Relaxed structures: I4mm Pb2ZrTiO6(110) [perovskite (100)] on Pbam Bi2Al4O9(001)

2 cells of Pb2ZrTiO6(110) on 1 of Bi2Al4O9(001), with [1-10] along [100]; the film is strained by −2.2% and −4.2% in the plane and +2.8% along its normal. The learned potential PET-MAD placed the film on the substrate, for up to three pairs of terminations. DFT then relaxed up to 6 Å on each side of the interface, with the rest of the substrate held and the rest of the film rigid, and the same atoms of each slab alone.

The strained slab of I4mm Pb2ZrTiO6(110) [perovskite (100)] alone (60 O, 20 Pb, 10 Ti and 10 Zr atoms), relaxed in r2SCAN+rVV10:
100
Lattice="7.6954 0 0 0 8.1016 0 0 0 32" pbc="T T F"
O 2.087 0.521 6.631
O 5.94 4.325 6.595
O 5.763 0.403 6.728
O 1.924 4.238 6.713
O 0.147 6.341 6.782
O 3.853 6.52 6.764
Zr 0.089 0.273 6.931
Zr 3.948 4.505 6.924
Ti 3.909 0.256 7.019
Ti 0.064 4.508 7.001
O 0.031 2.388 7.062
O 3.971 2.352 7.081
Pb 2.008 2.416 8.435
Pb 5.85 2.391 8.493
O 0.014 4.491 8.849
O 0.155 0.205 8.939
O 3.844 0.202 8.876
O 3.991 4.52 8.923
Pb 2.007 6.445 9.079
Pb 5.866 6.506 9.136
O 5.922 0.45 10.919
O 7.469 6.4 10.944
Ti 0.103 0.44 10.983
Zr 3.91 0.493 10.992
O 0.349 2.244 11.017
O 3.627 2.435 10.974
O 5.783 4.026 11.02
Zr 0.081 4.39 10.972
Ti 3.957 4.438 10.97
O 2.076 4.675 10.968
O 4.223 6.327 10.971
O 1.941 7.985 10.992
O 0.055 0.179 12.981
Pb 2.06 2.636 13.014
Pb 5.906 2.638 13.039
O 3.902 4.23 12.981
Pb 2.058 6.688 13.039
Pb 5.907 6.687 13.014
O 3.904 0.178 13.078
O 0.056 4.229 13.078
O 2.064 0.097 15.096
O 5.774 0.109 15.099
Zr 0.085 0.42 15.097
Ti 3.938 0.418 15.097
O 3.877 2.223 15.095
O 0.039 2.353 15.098
O 5.911 4.147 15.096
O 1.927 4.159 15.099
Ti 0.09 4.469 15.097
Zr 3.933 4.471 15.097
O 0.03 6.273 15.095
O 3.887 6.404 15.098
O 3.902 0.179 17.113
Pb 5.907 2.636 17.145
O 0.055 4.23 17.113
Pb 2.06 6.687 17.145
O 0.056 0.178 17.21
Pb 2.058 2.638 17.171
O 3.904 4.229 17.21
Pb 5.906 6.688 17.171
O 1.927 0.109 19.231
O 5.911 0.097 19.228
Ti 0.09 0.418 19.229
Zr 3.933 0.42 19.228
O 0.03 2.223 19.227
O 3.887 2.353 19.229
O 2.064 4.147 19.228
O 5.774 4.159 19.231
Zr 0.085 4.471 19.228
Ti 3.938 4.469 19.229
O 3.877 6.273 19.227
O 0.039 6.404 19.229
Pb 2.008 2.575 21.228
Pb 5.863 2.57 21.248
Pb 2.015 6.62 21.248
Pb 5.856 6.625 21.228
O 3.908 0.138 21.348
O 0.064 0.22 21.253
O 0.06 4.189 21.348
O 3.912 4.271 21.253
O 4.401 2.249 23.266
O 1.927 3.749 23.279
O 0.553 6.3 23.266
O 5.775 7.8 23.279
Zr 0.034 0.408 23.375
Ti 3.919 0.436 23.418
Ti 0.071 4.486 23.418
Zr 3.882 4.459 23.375
O 2.065 0.672 23.491
O 5.912 4.723 23.491
O 7.322 2.364 23.562
O 3.474 6.415 23.562
O 4.253 0.487 25.279
O 0.405 4.538 25.279
Pb 5.569 2.46 25.381
Pb 1.825 2.689 25.381
O 3.742 3.937 25.369
Pb 1.722 6.511 25.381
Pb 5.672 6.739 25.381
O 7.59 7.988 25.369

The interface (32 Al, 16 Bi, 132 O, 20 Pb, 10 Ti and 10 Zr atoms), relaxed in r2SCAN+rVV10:
220
Lattice="7.6954 0 0 0 8.1016 0 0 0 57.6" pbc="T T F"
O 4.895 3.66 6.863
O 6.647 7.711 6.863
Bi 4.872 1.595 6.984
Bi 6.675 5.645 6.988
O 6.567 1.714 8.285
O 3.259 2.251 8.252
O 4.977 5.763 8.285
O 0.592 6.307 8.251
Al 7.449 0.026 8.426
Al 4.092 4.074 8.425
O 1 0.72 9.557
Al 2.677 1.298 9.646
O 2.845 4.769 9.555
Al 1.171 5.353 9.645
Al 6.632 2.748 9.752
O 5.025 3.432 9.821
Al 4.911 6.797 9.753
O 6.516 7.486 9.821
O 0.109 4.003 9.889
O 3.732 8.045 9.895
O 2.818 2.42 11.048
O 1.028 6.472 11.049
Al 0.004 0.007 11.082
Al 3.842 4.057 11.082
O 6.767 1.679 11.162
O 4.777 5.726 11.161
O 1.102 0.554 12.537
Bi 5.132 1.337 12.537
Bi 1.285 2.713 12.537
O 4.949 3.496 12.537
O 2.746 4.605 12.537
Bi 6.411 5.388 12.537
Bi 2.563 6.764 12.537
O 6.594 7.547 12.537
Al 0 0 14.014
O 6.722 1.67 13.957
O 2.874 2.381 13.957
Al 3.848 4.051 14.014
O 4.821 5.721 13.957
O 0.974 6.432 13.957
O 3.848 0 15.375
O 1.058 0.706 15.375
Al 2.703 1.313 15.375
Al 6.551 2.737 15.375
O 4.905 3.345 15.375
O 0 4.051 15.375
O 2.79 4.757 15.375
Al 1.145 5.364 15.375
Al 4.992 6.788 15.375
O 6.638 7.396 15.375
Al 0 0 16.736
Al 3.848 4.051 16.736
O 6.722 1.67 16.792
O 2.874 2.381 16.792
O 4.821 5.721 16.792
O 0.974 6.432 16.792
O 1.102 0.554 18.213
Bi 5.132 1.337 18.213
Bi 1.285 2.713 18.213
O 4.949 3.496 18.213
O 2.746 4.605 18.213
Bi 6.411 5.388 18.213
Bi 2.563 6.764 18.213
O 6.594 7.547 18.213
O 6.722 1.67 19.634
O 2.874 2.381 19.634
O 4.821 5.721 19.634
O 0.974 6.432 19.634
Al 0 0 19.691
Al 3.848 4.051 19.691
O 3.848 0 21.052
O 1.058 0.706 21.052
Al 2.703 1.313 21.052
Al 6.551 2.737 21.052
O 4.905 3.345 21.052
O 0 4.051 21.052
O 2.79 4.757 21.052
Al 1.145 5.364 21.052
Al 4.992 6.788 21.052
O 6.638 7.396 21.052
Al 0 0 22.413
Al 3.848 4.051 22.413
O 6.722 1.67 22.469
O 2.874 2.381 22.469
O 4.821 5.721 22.469
O 0.974 6.432 22.469
O 1.087 0.556 23.876
Bi 5.123 1.317 23.877
Bi 1.307 2.705 23.915
O 4.961 3.484 23.898
O 2.757 4.606 23.878
Bi 6.415 5.367 23.888
Bi 2.54 6.756 23.91
O 6.577 7.534 23.895
O 2.934 2.359 25.291
Al 3.86 4.046 25.348
O 0.915 6.419 25.286
Al 7.676 8.097 25.343
O 6.65 1.62 25.363
O 4.872 5.681 25.363
O 1.154 0.661 26.623
O 7.623 4.036 26.611
O 2.671 4.692 26.626
Al 2.789 1.306 26.721
Al 1.041 5.351 26.703
O 3.884 8.075 26.671
Al 6.506 2.707 26.79
O 4.854 3.341 26.83
Al 5.021 6.761 26.791
O 6.677 7.381 26.827
Al 0.158 0.043 27.992
Al 3.664 4.071 27.997
O 6.975 1.714 28.183
O 2.814 2.358 28.179
O 4.524 5.773 28.184
O 1.041 6.415 28.156
Bi 2.813 6.646 29.33
Bi 1.023 2.602 29.359
O 1.015 0.475 29.556
O 2.82 4.526 29.569
O 1.466 2.323 31.794
Pb 3.89 4.534 31.845
Pb 0.028 0.435 31.865
O 2.105 6.103 31.943
O 5.284 6.432 31.888
Pb 4.116 0.451 31.956
O 5.912 2.017 32.006
Pb 0.153 4.635 32.009
O 0.04 6.526 33.739
O 2.269 0.137 33.787
Ti 5.81 2.354 33.839
O 3.886 2.514 33.84
O 6.138 4.202 33.811
O 5.297 0.252 33.947
Zr 1.88 2.325 33.867
O 1.45 4.296 33.867
Ti 1.971 6.409 33.877
Zr 5.711 6.38 33.915
O 7.607 1.716 34.054
O 3.738 5.751 34.074
O 5.699 2.134 35.938
O 1.817 6.187 35.906
Pb 3.872 0.499 35.99
O 1.866 2.166 36.008
Pb 0.017 4.514 35.996
O 5.724 6.193 36.032
Pb 7.687 0.477 36.063
Pb 3.849 4.482 36.069
O 5.677 0.121 38.041
O 1.839 0.252 38.043
O 0.016 2.046 38.041
O 3.726 2.058 38.045
Ti 1.89 2.367 38.042
Zr 5.733 2.369 38.042
O 1.829 4.172 38.041
O 5.686 4.302 38.043
O 3.863 6.097 38.041
O 7.574 6.109 38.045
Zr 1.885 6.42 38.042
Ti 5.738 6.418 38.042
Pb 0.012 0.535 40.091
Pb 3.858 0.536 40.116
O 1.854 2.129 40.058
Pb 0.01 4.587 40.116
Pb 3.86 4.586 40.091
O 5.702 6.18 40.058
O 5.704 2.128 40.155
O 1.856 6.179 40.155
O 1.829 0.121 42.173
O 5.686 0.252 42.175
O 3.863 2.046 42.173
O 7.574 2.058 42.177
Zr 1.885 2.369 42.174
Ti 5.738 2.367 42.174
O 5.677 4.172 42.173
O 1.839 4.302 42.175
O 0.016 6.097 42.173
O 3.726 6.109 42.177
Ti 1.89 6.418 42.174
Zr 5.733 6.42 42.174
Pb 0.01 0.536 44.248
Pb 3.86 0.535 44.222
O 5.702 2.129 44.19
Pb 0.012 4.586 44.222
Pb 3.858 4.587 44.248
O 1.854 6.18 44.19
O 1.856 2.128 44.287
O 5.704 6.179 44.287
O 6.008 0.16 46.266
O 3.726 1.846 46.26
Ti 1.913 2.398 46.285
Zr 5.717 2.36 46.277
O 0.028 2.471 46.312
O 2.16 4.211 46.266
O 7.574 5.897 46.26
Zr 1.869 6.411 46.277
Ti 5.761 6.449 46.285
O 3.876 6.522 46.312
O 1.539 0.275 46.356
O 5.387 4.326 46.356
O 1.908 2.302 48.339
O 5.756 6.353 48.339
Pb 0.131 0.373 48.435
O 5.614 2.264 48.39
Pb 3.978 4.424 48.435
O 1.767 6.314 48.39
Pb 3.857 0.301 48.499
Pb 0.01 4.352 48.499
O 1.966 0.238 50.172
Ti 5.734 2.3 50.246
O 5.814 4.289 50.172
Ti 1.886 6.351 50.246
O 5.622 0.348 50.273
O 1.774 4.399 50.273
Zr 1.928 2.353 50.351
Zr 5.776 6.404 50.351
O 7.574 2.236 50.594
O 3.727 6.287 50.594
O 3.916 2.402 50.722
O 0.068 6.453 50.722

The strained slab of I4mm Pb2ZrTiO6(110) [perovskite (100)] alone (60 O, 20 Pb, 10 Ti and 10 Zr atoms), relaxed in r2SCAN+rVV10:
100
Lattice="7.6954 0 0 0 8.1016 0 0 0 32" pbc="T T F"
Pb 0.218 0.35 6.588
Pb 3.954 0.576 6.599
O 2.033 1.836 6.607
Pb 4.065 4.401 6.588
Pb 0.106 4.626 6.599
O 5.881 5.886 6.608
O 5.373 2.439 6.697
O 1.524 6.489 6.697
O 6.152 0.277 8.404
O 2.304 4.327 8.404
O 7.565 2.649 8.489
O 3.717 6.699 8.49
Zr 1.903 2.363 8.594
Ti 5.712 2.377 8.559
Ti 1.864 6.428 8.559
Zr 5.751 6.414 8.595
O 1.376 0.153 8.706
O 3.849 1.655 8.69
O 5.223 4.204 8.705
O 0.001 5.706 8.689
O 5.699 2.101 10.613
O 1.852 6.151 10.613
Pb 3.802 0.451 10.73
Pb 7.662 0.46 10.72
O 1.845 2.165 10.715
Pb 3.814 4.51 10.72
Pb 7.65 4.501 10.73
O 5.692 6.216 10.715
O 5.657 0.117 12.738
O 1.819 0.248 12.74
O 7.691 2.042 12.738
O 3.706 2.054 12.742
Ti 1.87 2.364 12.739
Zr 5.713 2.365 12.739
O 1.809 4.168 12.738
O 5.666 4.299 12.74
O 3.843 6.093 12.738
O 7.554 6.105 12.742
Zr 1.865 6.416 12.739
Ti 5.718 6.414 12.739
Pb 3.838 0.532 14.813
Pb 7.687 0.531 14.787
O 1.834 2.125 14.755
Pb 3.84 4.582 14.787
Pb 7.686 4.583 14.813
O 5.682 6.176 14.755
O 5.684 2.124 14.852
O 1.836 6.175 14.852
O 1.809 0.117 16.869
O 5.666 0.248 16.872
O 3.843 2.042 16.87
O 7.554 2.054 16.873
Zr 1.865 2.365 16.87
Ti 5.718 2.364 16.871
O 5.657 4.168 16.869
O 1.819 4.299 16.872
O 3.706 6.105 16.873
O 7.691 6.093 16.87
Ti 1.87 6.414 16.871
Zr 5.713 6.416 16.87
Pb 3.84 0.531 18.919
Pb 7.686 0.532 18.945
O 5.682 2.125 18.887
Pb 3.838 4.583 18.945
Pb 7.687 4.582 18.919
O 1.834 6.176 18.887
O 1.836 2.124 18.984
O 5.684 6.175 18.984
O 5.988 0.156 20.963
O 3.706 1.843 20.957
Ti 1.893 2.395 20.982
Zr 5.697 2.357 20.974
O 0.008 2.467 21.008
O 2.14 4.207 20.963
O 7.554 5.894 20.957
Zr 1.849 6.407 20.974
Ti 5.741 6.446 20.982
O 3.856 6.518 21.008
O 1.519 0.271 21.053
O 5.367 4.322 21.053
O 1.888 2.299 23.036
O 5.736 6.349 23.036
Pb 0.111 0.369 23.132
O 5.594 2.26 23.087
Pb 3.958 4.42 23.132
O 1.747 6.311 23.087
Pb 3.837 0.297 23.196
Pb 7.685 4.348 23.196
O 1.947 0.235 24.869
Ti 5.714 2.296 24.943
O 5.794 4.285 24.869
Ti 1.866 6.347 24.943
O 5.602 0.344 24.97
Zr 1.908 2.35 25.048
O 1.754 4.395 24.97
Zr 5.756 6.401 25.048
O 7.554 2.232 25.291
O 3.707 6.283 25.291
O 3.896 2.399 25.418
O 0.048 6.449 25.418
